Relaxed structures from a DFT study of gaseous SeHF; name: fluorohydridoselenium

They can include metastable forms and fragments. An ion may have rearranged or come apart. Learned potentials proposed many of the starting structures.

The neutral form of SeHF (1 F, 1 H and 1 Se atoms, singlet), relaxed in ωB97X-D3(BJ):
3
pbc="F F F"
Se 0.307 0.547 -0.383
H 0.971 -0.647 0.155
F -1.278 0.1 0.228

The cation of SeHF (1 F, 1 H and 1 Se atoms, charge +1, doublet), relaxed in ωB97X-D3(BJ):
3
pbc="F F F"
Se 0.287 0.445 -0.479
H 0.931 -0.672 0.261
F -1.219 0.227 0.218

The anion of SeHF (1 F, 1 H and 1 Se atoms, charge -1, doublet), relaxed in ωB97X-D3(BJ):
3
pbc="F F F"
Se 0.562 0.615 -0.469
H 0.939 -0.645 0.167
F -1.501 0.03 0.302
